Relaxed point defects in InSb (F-43m)

Each is one defect in a periodic cell, named by the atoms that it adds and removes. Nearby atoms may have rearranged, and its site needn't be the most stable one. Unless it was free, the lattice is the bulk crystal's, which may come from another functional.

One interstitial As atom (AsIn27Sb27, charge -3), relaxed in r2SCAN:
55
Lattice="9.8343 0 -9.8343 0 9.8343 -9.8343 9.8343 9.8343 0" pbc="T T T"
Sb 18.144 17.92 -18.127
Sb 11.44 11.437 -18.039
Sb 14.763 14.774 -17.922
In 13.074 9.794 -16.365
In 13.335 16.502 -16.081
In 7.185 9.035 -15.766
Sb 8.213 11.461 -14.757
Sb 11.408 14.694 -14.818
Sb 11.387 8.182 -14.728
Sb 14.684 11.458 -14.709
Sb 18.082 14.644 -14.733
In 7.052 7.166 -13.767
As 14.287 16.891 -13.481
In 13.06 6.528 -13.116
In 3.502 9.631 -13.101
In 9.805 16.304 -13.122
In 9.842 9.916 -13.008
In 13.025 13.145 -13.047
Sb 14.694 14.897 -11.602
Sb 11.414 4.866 -11.484
Sb 14.691 8.17 -11.452
Sb 17.966 11.47 -11.469
Sb 8.146 14.67 -11.482
Sb 11.404 18.016 -11.503
Sb 8.219 8.216 -11.422
Sb 4.891 11.461 -11.417
Sb 11.502 11.46 -11.38
In 16.174 13.127 -9.964
In 12.998 16.305 -9.869
In 13.087 3.323 -9.768
In 9.792 6.516 -9.805
In 6.524 9.789 -9.796
In 9.788 13.061 -9.792
In 6.53 16.349 -9.841
In 13.101 9.827 -9.7
Sb 8.107 4.834 -8.27
Sb 11.493 8.016 -8.158
Sb 4.832 8.129 -8.208
Sb 11.489 14.648 -8.169
Sb 8.19 11.377 -8.135
Sb 14.877 11.383 -8.131
In 9.775 3.254 -6.594
In 6.512 6.479 -6.587
In 13.101 12.941 -6.601
In 9.853 16.264 -6.574
In 9.885 9.715 -6.54
In 6.558 13.049 -6.518
Sb 14.308 9.427 -5.991
Sb 4.834 4.855 -4.942
Sb 8.142 8.12 -4.927
Sb 11.513 11.323 -4.838
In 6.504 3.216 -3.311
In 6.526 9.788 -3.274
In 9.841 12.971 -3.306
In 9.812 9.819 -0.061

One interstitial As atom (AsIn27Sb27, charge -1), loosely relaxed in r2SCAN:
55
Lattice="9.8343 0 -9.8343 0 9.8343 -9.8343 9.8343 9.8343 0" pbc="T T T"
In 16.31 16.313 -19.579
Sb 11.401 11.385 -18.086
Sb 14.612 14.642 -18.028
Sb 17.921 18.01 -17.96
In 13.07 9.839 -16.388
In 9.873 13.084 -16.41
In 16.354 13.151 -16.333
In 19.515 16.342 -16.294
Sb 15.72 17.459 -15.715
Sb 11.421 8.169 -14.762
Sb 11.459 14.703 -14.771
Sb 14.727 11.438 -14.728
Sb 8.232 11.557 -14.706
Sb 17.951 14.707 -14.563
As 13.642 17.398 -13.638
In 13.057 6.563 -13.081
In 9.799 9.805 -13.113
In 16.373 9.827 -13.066
In 13.094 13.094 -13.092
In 9.865 16.35 -13.079
In 6.357 6.656 -12.979
Sb 11.445 4.86 -11.471
Sb 5.002 11.508 -11.457
Sb 11.433 11.45 -11.469
Sb 11.547 17.988 -11.499
Sb 8.168 8.192 -11.439
Sb 14.736 8.157 -11.435
Sb 18.073 11.383 -11.412
Sb 14.742 14.643 -11.373
Sb 8.195 14.779 -11.405
In 3.241 13.014 -9.856
In 9.816 6.494 -9.819
In 6.563 9.832 -9.772
In 13.079 9.807 -9.833
In 9.81 13.079 -9.803
In 16.435 13.051 -9.821
In 13.077 16.322 -9.795
In 9.813 19.439 -9.827
Sb 8.174 4.889 -8.159
Sb 4.88 8.178 -8.186
Sb 11.437 8.191 -8.18
Sb 14.641 11.568 -8.244
Sb 8.168 11.488 -8.123
Sb 11.365 14.783 -8.148
In 6.504 0.331 -6.554
In 3.226 3.368 -6.551
In 6.555 6.585 -6.537
In 13.091 6.626 -6.497
In 9.813 9.821 -6.518
Sb 4.898 4.953 -4.897
Sb 8.2 8.176 -4.859
Sb 11.484 11.485 -4.938
In 3.364 0.17 -3.293
In 6.586 3.367 -3.254
In 9.814 13.027 -3.274

One interstitial As atom (AsIn27Sb27, charge -2, atomic moments summing to 0.5 μB), relaxed in r2SCAN:
55
Lattice="9.8343 0 -9.8343 0 9.8343 -9.8343 9.8343 9.8343 0" pbc="T T T"
In 13.093 13.107 -19.649
In 16.366 16.345 -19.637
Sb 18.191 17.896 -18.115
Sb 11.46 11.42 -18.049
Sb 14.753 14.718 -17.948
In 13.232 16.256 -16.068
In 7.068 9.262 -15.97
Sb 11.338 14.58 -14.751
Sb 18.041 14.753 -14.789
Sb 11.448 8.18 -14.737
Sb 8.253 11.481 -14.729
Sb 14.708 11.457 -14.71
In 6.938 7.291 -13.865
As 14.207 16.895 -13.517
In 13.099 6.55 -13.082
In 6.519 13.058 -13.124
In 19.608 13.108 -13.123
In 9.776 16.293 -13.113
In 13.173 19.482 -13.088
In 9.903 9.895 -13.025
In 13.056 13.097 -13.014
Sb 14.717 14.889 -11.624
Sb 11.44 4.895 -11.468
Sb 8.219 8.216 -11.493
Sb 4.887 11.419 -11.468
Sb 17.957 11.506 -11.476
Sb 11.363 17.979 -11.466
Sb 14.737 8.182 -11.421
Sb 8.149 14.667 -11.444
Sb 11.536 11.426 -11.34
In 16.154 13.121 -9.937
In 13.038 16.298 -9.873
In 9.803 6.538 -9.812
In 6.544 9.786 -9.832
In 9.809 13.052 -9.786
In 13.17 9.817 -9.649
Sb 8.106 4.853 -8.288
Sb 4.863 8.131 -8.227
Sb 8.192 11.377 -8.15
Sb 11.552 14.607 -8.174
Sb 11.509 8.038 -8.105
Sb 14.961 11.353 -8.033
In 9.759 3.235 -6.657
In 6.535 6.499 -6.586
In 9.946 16.254 -6.585
In 3.283 9.795 -6.547
In 9.883 9.757 -6.515
In 13.159 12.946 -6.526
In 6.573 13.045 -6.526
Sb 14.127 9.218 -5.997
Sb 4.879 4.888 -4.91
Sb 8.16 8.132 -4.919
Sb 11.444 11.427 -4.804
In 6.547 9.795 -3.27
In 9.794 9.852 -0.064

One interstitial As atom (AsIn27Sb27, atomic moments summing to 0.5 μB), loosely relaxed in r2SCAN:
55
Lattice="9.8343 0 -9.8343 0 9.8343 -9.8343 9.8343 9.8343 0" pbc="T T T"
In 16.339 16.36 -19.595
Sb 11.416 11.404 -18.064
Sb 14.652 14.673 -18.033
Sb 17.968 18.035 -17.977
In 13.071 9.839 -16.377
In 9.829 13.071 -16.422
In 16.341 13.132 -16.333
In 19.573 16.375 -16.322
Sb 15.692 17.439 -15.7
Sb 11.435 8.18 -14.74
Sb 14.724 11.441 -14.72
Sb 8.219 11.544 -14.68
Sb 11.398 14.665 -14.733
Sb 18.009 14.689 -14.634
As 13.74 17.384 -13.74
In 13.075 6.568 -13.076
In 9.81 9.81 -13.095
In 16.379 9.838 -13.065
In 13.094 13.085 -13.087
In 9.827 16.364 -13.072
In 6.492 6.514 -12.973
Sb 11.452 4.892 -11.457
Sb 4.962 11.488 -11.461
Sb 11.436 11.456 -11.451
Sb 11.528 17.99 -11.496
Sb 8.163 8.201 -11.436
Sb 14.74 8.176 -11.437
Sb 18.066 11.4 -11.41
Sb 14.73 14.649 -11.372
Sb 8.183 14.772 -11.404
In 6.596 3.224 -9.81
In 9.807 6.513 -9.812
In 6.534 9.827 -9.779
In 13.084 9.809 -9.827
In 3.234 13.038 -9.845
In 9.805 13.086 -9.799
In 13.086 16.351 -9.792
In 9.84 19.486 -9.834
Sb 8.163 4.905 -8.159
Sb 4.881 8.182 -8.169
Sb 11.431 8.203 -8.171
Sb 14.643 11.561 -8.231
Sb 11.386 14.781 -8.166
Sb 8.15 11.486 -8.143
In 6.549 0.317 -6.586
In 3.232 3.368 -6.546
In 12.996 6.516 -6.528
In 6.542 6.576 -6.523
In 9.788 9.829 -6.525
Sb 11.454 11.499 -4.952
Sb 4.894 4.944 -4.886
Sb 8.186 8.185 -4.866
In 3.28 0.151 -3.286
In 6.561 3.349 -3.24
In 9.829 13.045 -3.233
